Relaxed surfaces of La2Pt6Al (R-3m)

Miller indices refer to the conventional cell with roughly a = 5.4 Å, c = 39.5 Å. A slab's termination, or an adsorbate's site, needn't be the most stable one. Unless it was free, the lattice is the bulk crystal's, which may come from another functional.

A (10-11) slab (12 Al, 24 La and 72 Pt atoms), relaxed in r2SCAN with the first 42 atoms held:
108
Lattice="11.0011 0 0 -2.7503 13.1561 0 0 0 29.8264" pbc="T T F"
La 0 8.791 12.315
La 5.501 8.791 12.315
Pt 2.75 6.866 12.549
Pt 8.251 6.866 12.549
La 0 4.94 12.783
La 5.501 4.94 12.783
Pt 2.75 2.617 13.075
Pt 8.251 2.617 13.075
La 0 1.1 13.25
La 5.501 1.1 13.25
Pt 2.75 9.205 13.864
Pt 8.251 9.205 13.864
Al 2.75 4.935 14.383
Al 8.251 4.935 14.383
Pt -1.367 11.403 14.401
Pt 1.367 11.403 14.401
Pt 4.134 11.403 14.401
Pt 6.867 11.403 14.401
Pt 2.75 0.575 14.913
Pt 8.251 0.575 14.913
Pt -1.375 7.153 14.913
Pt 1.375 7.153 14.913
Pt 4.125 7.153 14.913
Pt 6.876 7.153 14.913
Pt 1.383 2.903 15.425
Pt 4.117 2.903 15.425
Pt 6.884 2.903 15.425
Pt 9.618 2.903 15.425
Al 0 9.371 15.443
Al 5.501 9.371 15.443
Pt 0 5.101 15.963
Pt 5.501 5.101 15.963
La 0 0.05 16.577
La 5.501 0.05 16.577
Pt 0 11.689 16.751
Pt 5.501 11.689 16.751
La 2.75 9.366 17.043
La 8.251 9.366 17.043
Pt 0 7.44 17.278
Pt 5.501 7.44 17.278
La 2.75 5.515 17.512
La 8.251 5.515 17.512
Pt -0.332 5.237 7.862
Pt 0.022 2.398 8.326
La 2.38 4.321 8.301
La 7.96 4.302 8.287
Pt 5.566 2.417 8.391
La 2.796 0.222 8.536
La 8.257 0.182 8.525
Pt 0.134 8.666 9.427
Pt 5.643 8.661 9.48
Al 2.66 8.654 9.604
Al 8.17 8.674 9.638
Al 5.179 4.369 9.801
Pt -1.371 10.804 9.771
Pt 4.125 10.795 9.761
Pt 1.379 10.974 9.753
Pt 6.879 10.985 9.757
Pt 0.15 0.055 9.902
Pt 5.646 0.038 9.984
Al -0.323 4.225 9.981
Pt 4.036 6.645 10.077
Pt 9.509 6.667 10.068
Pt 6.729 6.327 10.222
Pt 1.248 6.36 10.216
Pt 9.444 2.021 10.621
Pt 3.985 2.074 10.638
Pt 1.26 2.374 10.78
Pt 6.73 2.41 10.821
Pt 2.935 4.481 11.218
Pt 8.453 4.477 11.217
La -0.002 12.624 11.877
La 5.487 12.618 11.879
Pt 2.751 11.287 12.057
Pt 8.255 11.328 12.053
Pt -0.004 2.978 17.773
Pt 5.5 3.019 17.769
La 2.764 1.688 17.948
La 8.253 1.682 17.949
Pt -0.202 9.829 18.609
Pt 5.316 9.825 18.608
Pt 1.521 11.896 19.005
Pt 6.99 11.932 19.047
Pt 4.266 12.232 19.188
Pt -1.193 12.285 19.206
Pt 7.003 7.946 19.611
Pt 1.522 7.979 19.604
Pt 4.215 7.661 19.749
Pt 5.355 1.112 19.842
Pt -1.258 7.639 19.759
Al 8.574 10.081 19.845
Pt -0.15 1.094 19.924
Al 3.072 9.937 20.025
Pt 1.372 3.321 20.07
Pt 6.872 3.332 20.074
Pt 4.126 3.511 20.065
Pt 9.622 3.502 20.055
Al 0.08 5.632 20.188
Al 5.591 5.652 20.223
Pt 2.608 5.645 20.346
Pt 8.117 5.64 20.4
La 8.205 0.928 21.291
La 2.744 0.968 21.301
Pt 2.684 11.89 21.436
La 0.291 10.005 21.54
La 5.871 9.985 21.525
Pt 8.229 11.908 21.5
Pt 8.583 9.069 21.964

A (11-29) slab (10 Al, 20 La and 60 Pt atoms), relaxed in r2SCAN with the first 23 atoms held:
90
Lattice="9.5273 0 0 -1.5879 15.448 0 0 0 27.3435" pbc="T T F"
La 0 11.652 11.732
Pt 1.588 2.583 12.509
Pt 6.361 7.67 12.47
Pt 4.754 12.943 12.548
La 1.588 8.962 13.286
La 6.352 4.223 13.545
Pt 3.965 6.932 13.64
Pt 8.729 6.94 13.626
Pt 3.97 1.848 13.672
Pt 8.733 1.848 13.672
Pt 0 4.412 13.665
Al 3.176 4.39 13.651
Pt 7.939 9.572 13.672
Pt 2.387 12.213 13.704
Pt 7.15 12.204 13.718
Pt 6.352 14.732 13.679
Al 3.176 14.754 13.692
La 0 14.922 13.798
La 4.764 10.183 14.057
Pt 6.352 1.114 14.834
Pt 1.597 6.201 14.795
Pt -0.01 11.474 14.873
La 6.352 7.493 15.611
Pt 6.245 10.695 8.234
Pt 1.717 5.487 8.443
La 6.522 7.651 8.393
La 1.665 11.505 8.474
Al 5.366 2.232 8.664
Pt 4.003 4.298 8.922
Pt 3.966 9.689 8.94
La 5.358 13.714 9.024
La 1.701 2.389 9.084
Pt 8.805 4.515 9.079
Al 3.266 7.301 9.091
Pt -0.849 9.828 9.084
Pt 8.125 12.406 9.062
Pt -0.322 7.113 9.162
Pt 7.881 15.123 9.192
Pt 3.026 15.409 9.249
Pt 7.868 1.76 9.273
Pt 0.72 13.945 9.489
Pt 1.535 8.973 10.092
Pt 6.4 3.893 10.206
Pt 5.11 6.215 10.562
Al 7.696 6.02 10.969
La 6.179 10.52 11.008
Pt 2.709 0.601 11.218
La 1.488 5.676 11.284
Pt 3.063 11.082 11.263
Al 0.03 0.82 11.356
Pt 8.721 3.274 11.381
Pt 3.867 8.439 11.414
Pt -0.784 8.46 11.395
Pt 7.232 13.695 11.405
Pt 2.523 13.779 11.412
Pt 4.01 3.516 11.497
La 6.212 1.024 11.567
La 1.778 2.693 15.748
Al 7.969 2.907 15.946
Pt 3.833 5.357 15.929
Pt 8.616 5.449 15.927
Pt 2.417 10.724 15.924
Al 7.98 13.248 15.934
Pt 1.549 13.347 15.92
Pt 4.068 0.467 16.121
Pt 8.721 0.464 16.054
Pt 3.121 8.025 16.134
Pt 7.152 10.824 16.09
Pt 5.267 3.071 16.198
La 4.73 13.394 16.169
La 0.1 8.624 16.32
Pt 4.741 9.984 17.09
Pt -0.031 15.112 17.135
Pt 5.638 5.217 17.866
Pt 0.357 2.037 17.989
Pt 7.139 14.116 18.041
Pt 3.333 3.687 18.095
Pt 8 3.967 18.144
La 6.483 1.303 18.197
Pt 7.089 9.253 18.246
La 0.99 5.436 18.251
Pt 7.795 6.722 18.285
La 0.339 11.939 18.293
Pt 2.599 14.113 18.281
Al 2.9 1.252 18.405
Pt 2.356 9.712 18.443
Pt 6.051 11.854 18.401
Al 3.628 11.852 18.835
La 4.633 7.612 18.856
Pt 0.085 8.558 19.036

A (0001) slab (4 Al, 8 La and 24 Pt atoms), relaxed in r2SCAN with the first 18 atoms held:
36
Lattice="5.5006 0 0 0 9.5273 0 0 0 28.7" pbc="T T F"
Al 0 0 12.212
Pt 0 3.176 12.186
Al 2.75 4.764 12.212
Pt 2.75 7.939 12.186
La 2.75 1.588 12.41
La 0 6.352 12.41
Pt 0 1.588 14.35
Pt 1.375 3.97 14.35
Pt 4.125 3.97 14.35
Pt 2.75 6.352 14.35
Pt 1.375 8.733 14.35
Pt 4.125 8.733 14.35
La 2.75 1.588 16.29
La 0 6.352 16.29
Pt 0 0 16.514
Al 0 3.176 16.488
Pt 2.75 4.764 16.514
Al 2.75 7.939 16.488
Pt 0 9.507 7.902
La 2.75 1.474 8.559
La 0 6.463 8.642
Pt 0 1.597 10.115
Pt 1.4 3.997 10.086
Pt 4.101 3.997 10.086
Pt 2.75 6.318 10.08
Pt 1.369 8.736 10.132
Pt 4.131 8.736 10.132
Pt 0 1.579 18.585
Pt 1.369 3.967 18.568
Pt 4.131 3.967 18.568
Pt 2.75 6.385 18.62
Pt 1.4 8.706 18.614
Pt 4.101 8.706 18.614
La 2.75 1.702 20.14
La 0 6.24 20.058
Pt 0 3.196 20.798

A (11-26) slab (10 Al, 20 La and 60 Pt atoms), relaxed in r2SCAN with the first 34 atoms held:
90
Lattice="9.5273 0 0 3.1758 14.1711 0 0 0 28.3132" pbc="T T F"
La 9.527 10.566 11.902
Pt 3.965 7.297 12.009
Pt 8.729 7.291 12.024
La 1.588 4.603 12.375
Pt 4.764 4.81 12.462
Al 7.939 4.786 12.452
Pt 4.754 11.974 12.495
Pt 3.97 2.282 12.889
Pt 8.733 2.282 12.889
Pt 6.361 6.76 13.283
Al 3.176 13.948 13.327
Pt 6.352 13.925 13.317
La 9.527 14.131 13.404
Pt 7.15 11.437 13.77
Pt 11.914 11.443 13.755
La 11.115 8.168 13.876
Pt 1.588 1.748 14.157
Pt 7.939 8.833 14.157
La 4.764 9.499 14.437
Pt 8.729 6.23 14.543
Pt 3.965 6.223 14.558
La 6.352 3.536 14.91
Al 3.176 3.718 14.987
Pt 9.527 3.742 14.997
Pt 9.518 10.906 15.03
Pt 3.97 1.214 15.424
Pt 8.733 1.214 15.424
Pt 1.597 5.693 15.818
Al 7.939 12.881 15.861
Pt 11.115 12.857 15.851
La 4.764 13.064 15.938
Pt 2.387 10.37 16.305
Pt 7.15 10.376 16.289
La 6.352 7.1 16.411
Al 9.888 1.889 8.242
Pt 4.206 4.624 8.246
La 6.297 1.966 8.465
Pt 2.789 1.369 8.643
Pt 6.18 9.042 8.645
La 11.066 10.038 8.68
Pt 7.731 13.614 8.804
Pt 12.398 13.785 8.854
La 5.188 12.064 9.047
Pt 8.034 10.872 9.129
Pt 1.643 3.788 9.239
Al 2.495 6.192 9.161
Pt 3.827 8.281 9.397
Pt 10.047 12.55 9.495
Pt 8.647 8.354 9.591
La 6.063 5.912 9.824
Pt 8.638 3.189 10.092
Pt 9.574 5.72 10.072
Pt 4.034 3.126 10.341
Pt 7.484 0.681 10.794
Pt 11.051 7.858 10.794
Al 4.755 0.8 10.87
La 1.435 1.07 11.029
Pt 7.268 12.516 11.243
Pt 12.036 12.577 11.259
La 6.241 9.322 11.4
Pt 6.403 2.944 11.645
Pt 3.153 9.921 11.555
Pt 6.365 0.644 16.717
Pt 3.182 7.754 16.756
La 9.646 8.304 16.927
Pt 3.802 5.133 17.08
Pt 8.613 5.117 17.053
La 1.732 2.417 17.357
Al 7.992 2.39 17.535
Pt 4.944 2.797 17.503
Pt 4.769 9.825 17.522
Pt 4.009 0.085 17.85
Pt 11.769 13.965 18.226
Pt 6.227 11.846 18.367
La 9.672 11.842 18.451
Pt 7.17 9.245 18.697
Al 3.544 11.729 18.797
Pt 5.638 5.101 18.945
Pt 2.367 9.526 18.886
Pt 4.745 13.945 19.118
Pt 7.725 6.727 19.2
Pt 7.957 4.007 19.391
La 10.472 5.55 19.432
Pt 3.298 3.887 19.515
Pt 9.583 1.98 19.604
La 4.653 7.68 19.583
Pt 9.62 8.56 19.668
La 5.978 1.709 19.958
Al 2.435 1.783 20.439
Pt 7.174 14.027 20.442

A (1 1 -2 15) slab (12 Al, 24 La and 72 Pt atoms), relaxed in r2SCAN with the first 42 atoms held:
108
Lattice="9.5273 0 0 -1.5879 18.9648 0 0 0 26.9396" pbc="T T F"
La 4.764 16.821 11.544
La 0 5.503 11.608
Al 1.588 16.957 11.688
Pt 7.939 16.975 11.706
Pt 2.387 7.545 11.774
Pt 7.15 7.557 11.763
Pt 4.764 13.49 12.031
Pt 3.965 0.459 12.3
Pt 8.729 0.471 12.288
Pt 1.588 10.006 12.356
Al 7.939 10.024 12.375
La 1.588 2.514 12.455
La 4.764 10.16 12.519
Pt 4.754 6.554 12.715
Pt 7.939 3.011 12.978
Pt 2.382 12.493 12.978
Pt 7.145 12.493 12.978
Pt 0.01 18.432 13.241
La 0 14.826 13.438
La 4.764 3.508 13.502
Pt 3.176 14.981 13.6
Al 6.352 14.963 13.582
Pt 2.387 5.563 13.657
Pt 7.15 5.551 13.668
Pt 0 11.496 13.925
Pt 2.377 17.441 14.182
Pt 7.141 17.429 14.194
La 6.352 0.519 14.349
Al 3.176 8.03 14.269
Pt 6.352 8.012 14.25
La 0 8.166 14.413
Pt -0.01 4.56 14.609
Pt 3.176 1.017 14.872
Pt 2.382 10.499 14.872
Pt 7.145 10.499 14.872
Pt 4.773 16.438 15.135
La 4.764 12.832 15.332
La 0 1.514 15.396
Al 1.588 12.969 15.476
Pt 7.939 12.986 15.494
Pt 2.387 3.557 15.562
Pt 7.15 3.569 15.551
La -0.278 9.49 7.974
Al -0.96 14.309 8.17
La 0.191 17.664 8.219
Pt 7.804 11.987 8.313
Pt 0.653 1.176 8.465
Al 3.076 1.694 8.461
La 1.724 6.285 8.54
Pt 2.164 11.437 8.491
Pt 1.45 13.911 8.543
Pt 4.057 4.676 8.606
La 4.971 14.302 8.697
Pt 8.87 4.658 8.84
Pt 4.941 17.484 8.859
Pt 8.025 7.102 9.139
Pt 7.263 16.235 9.062
Pt 4.502 10.303 9.28
Pt 2.533 16.414 9.322
Pt 1.641 3.445 9.549
Pt 2.228 8.969 9.497
La 4.983 7.458 9.61
Pt 4.411 0.03 9.658
Al 6.911 18.807 9.805
Pt 7.105 9.686 9.977
La 6.415 4.266 10.292
Pt 6.114 12.135 10.3
Pt 0.054 15.437 10.317
Pt 8.762 2.4 10.419
Al 3.275 12.096 10.539
Pt 4.048 2.549 10.572
La 0.006 12.203 10.611
Pt -0.039 8.583 10.899
Pt 3.161 5.033 11.128
Pt 2.415 14.404 11.051
Pt 7.131 14.505 11.173
Pt 6.346 1.346 11.35
Pt 4.739 9.507 15.754
Pt 2.381 15.491 16.024
Al 8.055 5.916 16.094
Pt 7.185 15.461 16.066
Pt 1.458 5.987 16.201
La 4.784 5.98 16.218
Pt 4.783 2.556 16.404
La -0.128 17.396 16.524
Pt 2.446 8.35 16.751
Pt 6.197 17.993 16.87
Pt 7.054 8.851 17.03
Pt 0.096 14.427 16.964
Pt 7.131 1.544 17.336
Al 6.614 11.196 17.322
Pt -0.147 7.722 17.406
La 0.236 10.739 17.367
Pt 3.067 10.888 17.481
La 3.138 18.7 17.52
Pt 2.442 1.772 17.608
Pt 2.505 13.435 17.721
Pt 0.076 0.723 18.024
Pt 7.304 13.479 17.97
La 0.485 4.011 18.108
Pt 6.24 4.066 18.061
Pt 7.068 6.481 18.194
La 5.007 15.508 18.152
Pt 2.936 5.997 18.408
Pt 4.894 12.478 18.439
Al 3.832 3.703 18.496
Pt 2.146 16.252 18.509
La 4.648 8.873 18.725

A (1 1 -2 12) slab (10 Al, 20 La and 60 Pt atoms), relaxed in r2SCAN with the first 33 atoms held:
90
Lattice="9.5273 0 0 3.1758 17.0759 0 0 0 25.7661" pbc="T T F"
Pt 3.97 5.88 10.975
Pt 8.733 5.88 10.975
La 1.588 8.25 11.173
Pt 4.764 8.421 11.318
Al 7.939 8.401 11.301
Pt 9.518 17.025 11.373
Pt 3.965 10.931 11.623
Pt 8.729 10.921 11.636
La 6.352 12.98 11.562
Pt 1.588 4.994 12.027
Pt 3.176 13.532 12.027
Pt 7.15 16.144 12.418
Pt 11.914 16.133 12.431
La 9.527 14.085 12.492
Pt 7.939 1.567 12.736
Pt 6.361 10.04 12.681
Al 4.764 1.587 12.753
La 1.588 1.739 12.881
Pt 3.97 4.108 13.079
Pt 8.733 4.108 13.079
La 6.352 6.478 13.277
Al 3.176 6.63 13.404
Pt 9.527 6.649 13.421
Pt 4.754 15.253 13.476
Pt 3.965 9.149 13.739
Pt 8.729 9.159 13.727
La 11.115 11.208 13.665
Pt 6.352 3.222 14.13
Pt 7.939 11.76 14.13
Pt 7.15 14.361 14.534
Pt 11.914 14.372 14.522
La 4.764 12.313 14.596
Pt 1.597 8.268 14.785
Pt 12.245 16.824 8.032
Al 5.267 5.537 8.218
Pt 1.623 8.451 8.284
La 6.25 0.555 8.379
Pt 8.724 2.676 8.493
Pt 4.742 3.136 8.54
Pt 7.687 5.012 8.559
La 1.64 5.415 8.586
Pt 4.024 7.614 8.821
Pt 6.359 13.503 8.826
Pt 8.743 7.571 8.919
La 6.399 10 9.021
Al 3.117 10.251 9.085
Pt 9.275 10.102 9.217
Pt 1.512 1.478 9.33
La 11.231 14.438 9.271
Pt 4.045 12.519 9.455
Pt 8.797 12.769 9.66
Pt 8.116 15.322 9.819
Pt 6.395 6.869 10.017
La 4.993 15.877 10.099
Pt 8.717 0.792 10.389
Pt 4.027 1.004 10.352
Pt 2.859 3.459 10.359
Al 9.644 3.382 10.639
Pt 11.108 11.671 10.551
La 6.362 3.583 10.79
Al 3.151 16.792 14.82
Pt 6.382 16.896 14.764
La 9.457 16.914 14.898
Pt 4.001 2.33 15.221
Pt 8.763 2.388 15.197
La 1.594 4.673 15.316
Al 7.841 4.729 15.521
Pt 9.505 13.519 15.494
Pt 4.032 7.175 15.724
Pt 5.176 4.69 15.943
La 6.15 9.48 15.91
Pt 1.53 1.237 16.188
Pt 8.901 8.195 16.244
Pt 3.044 10.027 16.302
Pt 6.691 6.768 16.493
Pt 11.84 12.569 16.511
Pt 7.158 12.969 16.835
La 9.405 10.967 16.938
Pt 10.901 15.261 16.904
La 5.165 15.248 16.964
Pt 8.624 0.55 17.103
Pt 4.188 0.353 17.225
Pt 4.811 11.883 17.302
Pt 9.072 5.752 17.36
Al 8.479 15.11 17.442
La 6.376 2.556 17.492
Pt 9.874 3.277 17.515
Pt 3.166 5.083 17.587
Al 2.852 2.621 17.723
La 1.911 7.709 17.711

A (01-15) slab (12 Al, 24 La and 72 Pt atoms), relaxed in r2SCAN with the first 40 atoms held:
108
Lattice="11.0011 0 0 2.7503 15.2839 0 0 0 27.8974" pbc="T T F"
La 5.501 0.639 11.89
La 11.001 0.639 11.89
La 5.501 6.828 11.936
La 11.001 6.828 11.936
Pt 2.75 10.766 12.472
Pt 8.251 10.766 12.472
Pt 2.75 8.128 12.738
Pt 8.251 8.128 12.738
Pt 2.75 5.386 12.918
Pt 8.251 5.386 12.918
Pt 4.125 13.028 12.918
Pt 6.876 13.028 12.918
Pt 9.626 13.028 12.918
Pt 12.376 13.028 12.918
Pt 2.75 2.644 13.098
Pt 8.251 2.644 13.098
Pt 2.75 0.005 13.364
Pt 8.251 0.005 13.364
La 5.501 3.944 13.9
La 11.001 3.944 13.9
La 5.501 10.133 13.946
La 11.001 10.133 13.946
Al 2.75 14.442 14.707
Al 8.251 14.442 14.707
Pt 1.383 6.898 14.761
Pt 4.117 6.898 14.761
Pt 6.884 6.898 14.761
Pt 9.618 6.898 14.761
Pt 2.75 11.79 14.953
Pt 8.251 11.79 14.953
Pt 1.367 1.399 15.146
Pt 4.134 1.399 15.146
Pt 6.867 1.399 15.146
Pt 9.634 1.399 15.146
Al 2.75 9.138 15.199
Al 8.251 9.138 15.199
La 2.75 4.353 16.007
La 8.251 4.353 16.007
La 5.501 13.448 15.961
La 11.001 13.448 15.961
La 2.708 9.375 7.915
La 8.258 3.234 8.3
Pt 10.987 13.291 8.466
Pt 5.531 13.097 8.609
Pt 5.152 10.572 8.74
Pt 11.294 10.746 8.819
Pt 5.113 7.788 8.881
Pt 11.33 7.867 8.865
Pt 1.384 0.198 9.07
Pt 4.165 0.163 9.086
Pt 6.885 0.392 9.062
Pt 9.633 0.412 9.072
Pt 5.862 5.271 9.134
Pt 5.343 2.52 9.242
Pt 11.186 2.537 9.239
Pt 10.684 5.314 9.161
La 8.248 7.026 9.41
Al 2.774 2.279 9.497
La 2.752 6.001 9.466
La 8.305 12.646 9.62
La 2.712 12.815 9.671
Pt 6.846 9.398 10.648
Pt 9.649 9.394 10.654
Al 8.249 1.562 10.835
Pt 4.131 9.316 10.82
Pt 12.362 9.321 10.815
Pt 5.507 14.205 10.95
Pt 10.988 14.205 10.882
Pt 6.898 3.77 11.072
Pt 9.618 3.774 11.071
Pt 1.382 3.932 11.095
Pt 4.133 3.928 11.093
Al 5.484 11.633 11.067
Al 11.043 11.594 11.172
Pt 11.323 8.453 16.455
Pt 5.493 5.506 16.596
Pt 5.332 8.144 16.726
Pt 10.99 5.728 16.785
Pt 6.789 10.444 16.803
Pt 11.022 0.139 17.046
Pt 10.998 2.912 17.002
Pt 9.55 10.362 16.991
Pt 4.063 10.528 16.959
Pt 5.511 2.866 17.074
Pt 5.481 0.025 17.15
Pt 12.239 10.844 17.167
Pt 8.242 12.681 17.355
Pt 2.913 12.848 17.844
La 8.269 7.513 17.935
La 3.059 1.481 18.109
La 7.939 1.484 18.123
La 2.579 8.366 18.419
Pt 4.047 4.635 18.704
Pt 6.931 4.742 18.726
Pt 1.46 4.423 18.814
Pt 9.528 4.407 18.807
Al 5.366 6.748 18.947
Pt 10.591 8.768 19.046
Al 4.943 11.868 18.976
Al 11.722 12.351 19.028
Pt 6.527 13.791 18.975
Pt 9.879 13.94 18.964
Pt 5.713 9.391 19.082
Al 10.98 6.359 19.329
Pt 4.137 14.849 19.28
Pt 12.419 14.843 19.256
La 8.175 11.088 19.638
La 11.021 2.171 20.014

A (1 1 -2 12) slab (10 Al, 20 La and 60 Pt atoms), relaxed in r2SCAN with the first 34 atoms held:
90
Lattice="9.5273 0 0 3.1758 17.0759 0 0 0 26.1573" pbc="T T F"
La 9.527 16.466 11.173
Pt 3.176 16.638 11.318
Al 6.352 16.618 11.301
Pt 4.754 8.165 11.373
Pt 3.965 2.061 11.636
Pt 8.729 2.072 11.623
La 1.588 4.121 11.562
Pt 7.939 4.673 12.027
Pt 9.527 13.211 12.027
Pt 2.387 7.285 12.418
Pt 7.15 7.274 12.431
La 4.764 5.225 12.492
Pt 1.597 1.181 12.681
Pt 6.352 9.784 12.736
Al 3.176 9.804 12.753
La 9.527 9.955 12.881
Pt 2.382 12.325 13.079
Pt 7.145 12.325 13.079
La 4.764 14.694 13.277
Al 11.115 14.846 13.404
Pt 7.939 14.866 13.421
Pt 9.518 6.393 13.476
Pt 3.965 0.3 13.727
Pt 8.729 0.289 13.739
La 6.352 2.349 13.665
Pt 3.176 2.901 14.13
Pt 4.764 11.439 14.13
Pt 2.387 5.502 14.534
Pt 7.15 5.513 14.522
La 9.527 3.453 14.596
Pt 1.588 8.012 14.84
Pt 9.537 16.485 14.785
Al 7.939 8.032 14.856
La 4.764 8.184 14.984
Al 3.747 13.766 8.166
Pt 9.57 16.679 8.29
La 4.474 8.761 8.425
Pt 3.137 11.391 8.522
Pt 6.152 13.182 8.586
La 9.697 13.663 8.605
Pt 1.59 4.626 8.82
Pt 6.879 10.711 8.772
Pt 11.981 15.802 8.82
La 1.664 1.177 9.041
Pt 7.15 15.825 8.957
Al 7.9 1.385 9.101
Pt 4.532 1.28 9.197
La 6.47 5.518 9.274
Pt 8.793 3.675 9.451
Pt 4.034 3.932 9.66
Pt 9.236 9.702 9.672
Pt 3.306 6.473 9.832
Pt 6.995 8.312 9.939
Pt 4.807 15.051 10.035
La 9.724 6.965 10.246
Pt 2.354 9.234 10.41
Pt 10.807 11.702 10.352
Pt 6.345 2.825 10.566
Al 8.022 11.682 10.688
La 4.757 11.787 10.79
Pt 7.158 14.058 10.944
Pt 11.903 14.119 11.019
Pt 2.438 10.532 15.194
Pt 7.147 10.801 15.344
La 9.567 12.879 15.296
Pt 4.744 4.651 15.504
Al 6.296 13.18 15.473
Pt 11.865 15.432 15.8
Pt 7.157 15.642 15.783
Pt 3.501 12.938 15.87
La 1.341 0.561 16.058
Pt 9.465 9.554 16.164
Pt 7.754 1.153 16.324
Pt 7.076 3.708 16.506
Pt 2.366 4.079 16.803
Pt 4.836 14.945 16.85
La 4.645 2.021 16.92
Pt 6.179 6.393 16.903
La 9.942 6.41 16.98
Pt 7.06 8.771 17.085
Pt 2.746 8.541 17.226
Pt 9.556 2.987 17.301
Al 3.734 6.18 17.379
La 5.081 11.142 17.544
Al 11.052 10.821 17.632
Pt 8.674 11.625 17.645
Pt 11.048 13.357 17.626
Pt 7.138 13.728 17.707
La 9.606 15.852 17.766
Pt 6.762 16.726 18.112

A (0001) slab (2 Al, 4 La and 12 Pt atoms), relaxed in r2SCAN with the first 7 atoms held:
18
Lattice="5.5006 0 0 -2.7503 4.7636 0 0 0 27.9778" pbc="T T F"
Al 0 0 12.212
Pt 0 3.176 12.186
La 2.75 1.588 12.41
Pt 0 1.588 14.35
Pt -1.375 3.97 14.35
Pt 1.375 3.97 14.35
La 2.75 1.588 16.29
Pt 0 0 7.908
La 2.75 1.588 8.472
Pt 0 1.575 10.12
Pt -1.386 3.976 10.12
Pt 1.386 3.976 10.12
Pt 0 0 16.519
Al 0 3.176 16.521
Pt 0 1.611 18.626
Pt -1.355 3.958 18.626
Pt 1.355 3.958 18.626
La 2.75 1.588 19.955

A (10-11) slab (6 Al, 12 La and 36 Pt atoms), relaxed in r2SCAN with the first 21 atoms held:
54
Lattice="5.5006 0 0 -2.7503 13.1561 0 0 0 29.5344" pbc="T T F"
La 0 12.631 12.082
Pt 2.75 11.114 12.257
La 0 8.791 12.549
Pt 2.75 6.866 12.783
La 0 4.94 13.017
Pt 2.75 2.617 13.309
La 0 1.1 13.484
Pt 2.75 9.205 14.098
Al 2.75 4.935 14.617
Pt -1.367 11.403 14.635
Pt 1.367 11.403 14.635
Pt 2.75 0.575 15.147
Pt -1.375 7.153 15.147
Pt 1.375 7.153 15.147
Pt 1.383 2.903 15.659
Pt 4.117 2.903 15.659
Al 0 9.371 15.677
Pt 0 5.101 16.197
La 0 0.05 16.811
Pt 0 11.689 16.986
La 2.75 9.366 17.278
La 2.515 8.403 8.075
Pt 0.289 5.895 8.16
La 3.042 4.258 8.41
Pt -0.092 2.325 8.585
La 2.713 0.218 8.78
Pt -0.214 8.569 9.204
Pt 1.31 10.667 9.909
Pt -1.421 10.797 9.898
Al 0.285 4.301 10.035
Pt 2.61 13.098 10.238
Pt -1.301 6.421 10.432
Pt 1.445 6.81 10.413
Pt 1.47 2.046 10.88
Pt 4.207 2.352 11.005
Al 2.803 8.818 11.064
Pt 2.51 4.488 11.361
Pt 0.011 7.59 17.475
La 2.797 5.507 17.874
Pt 0.001 3.059 18.007
La 2.745 1.707 18.187
Pt -0.27 9.835 18.944
Pt 1.51 11.829 19.217
Pt -1.272 12.251 19.303
Pt 1.468 7.925 19.743
Pt -1.326 7.582 19.861
Pt -0.225 1.126 19.972
Pt 1.384 3.258 20.331
Pt 4.133 3.534 20.31
Al 3.04 9.899 20.416
Al 0.058 5.63 20.478
Pt 2.555 5.622 20.659
La 2.695 0.622 21.479
Pt 2.812 12.091 21.587

A (11-26) slab (10 Al, 20 La and 60 Pt atoms), relaxed in r2SCAN with the first 38 atoms held:
90
Lattice="9.5273 0 0 3.1758 14.1711 0 0 0 29.1864" pbc="T T F"
Pt 4.764 6.945 12.068
Al 7.939 6.921 12.058
Pt 4.754 14.109 12.101
Pt 3.97 4.417 12.495
Pt 8.733 4.417 12.495
Pt 3.176 1.889 12.922
Al 9.527 1.912 12.932
Pt 6.361 8.895 12.889
La 6.352 2.095 13.01
Pt 7.15 13.572 13.376
Pt 11.914 13.579 13.361
La 11.115 10.303 13.482
Pt 1.588 3.883 13.762
Pt 7.939 10.968 13.762
La 4.764 11.634 14.043
Pt 8.729 8.365 14.149
Pt 3.965 8.358 14.164
La 6.352 5.671 14.515
Al 3.176 5.854 14.592
Pt 9.527 5.877 14.602
Pt 9.518 13.042 14.636
Pt 3.97 3.349 15.03
Pt 8.733 3.349 15.03
Pt 11.125 7.828 15.424
Al 4.764 0.845 15.467
Pt 7.939 0.821 15.457
La 1.588 1.028 15.544
Pt 7.15 12.511 15.895
Pt 11.914 12.505 15.911
La 6.352 9.235 16.017
Pt 6.352 2.815 16.297
Pt 3.176 9.901 16.297
La 9.527 10.566 16.577
Pt 3.965 7.297 16.684
Pt 8.729 7.291 16.699
La 1.588 4.603 17.05
Pt 4.764 4.81 17.137
Al 7.939 4.786 17.127
La 11.025 11.012 7.807
Pt 6.216 11.106 8.413
Pt 11.037 13.621 8.58
La 4.506 13.572 8.938
Al 2.73 7.786 8.992
Pt 8.096 13.095 9.015
Pt 3.918 10.046 9.067
Pt 8.691 10.473 9.194
Pt 9.839 7.949 9.391
La 6.086 7.96 9.588
Pt 6.208 1.197 9.932
Pt 3.718 5.66 9.967
Pt 8.765 5.752 10.099
Pt 8.01 3.114 10.315
Al 4.787 3.209 10.285
Pt 3.626 0.84 10.484
La 1.543 3.236 10.523
Pt 11.14 9.941 10.562
Pt 8.804 0.671 10.851
La 6.391 11.522 11.126
Pt 6.356 4.989 11.204
Pt 3.245 12.049 11.157
La 9.735 12.705 11.305
Pt 8.71 9.264 11.582
Pt 4.001 9.505 11.717
La 1.653 6.848 11.942
Pt 4.776 11.99 17.203
Pt 3.933 2.17 17.452
Pt 8.724 2.371 17.576
Al 3.173 13.955 17.81
Pt 6.298 6.806 17.961
La 9.595 14.086 17.99
Pt 6.517 13.81 18.244
Pt 11.893 11.507 18.401
Pt 1.581 1.635 18.704
Pt 6.941 11.207 18.653
Pt 8.014 8.781 18.794
Pt 8.574 6.03 19.121
La 10.89 7.908 19.066
Pt 3.524 5.933 19.157
La 4.831 9.193 19.206
La 6.101 3.586 19.521
Pt 9.475 10.948 19.541
Pt 9.763 3.819 19.589
Pt 8.745 0.988 19.874
Pt 3.962 1.643 20.086
Al 2.642 3.737 20.079
Al 7.882 12.881 20.279
La 4.459 13.005 20.446
Pt 2.615 10.158 20.619
Pt 11.14 12.748 20.619
Pt 6.237 0.588 20.772
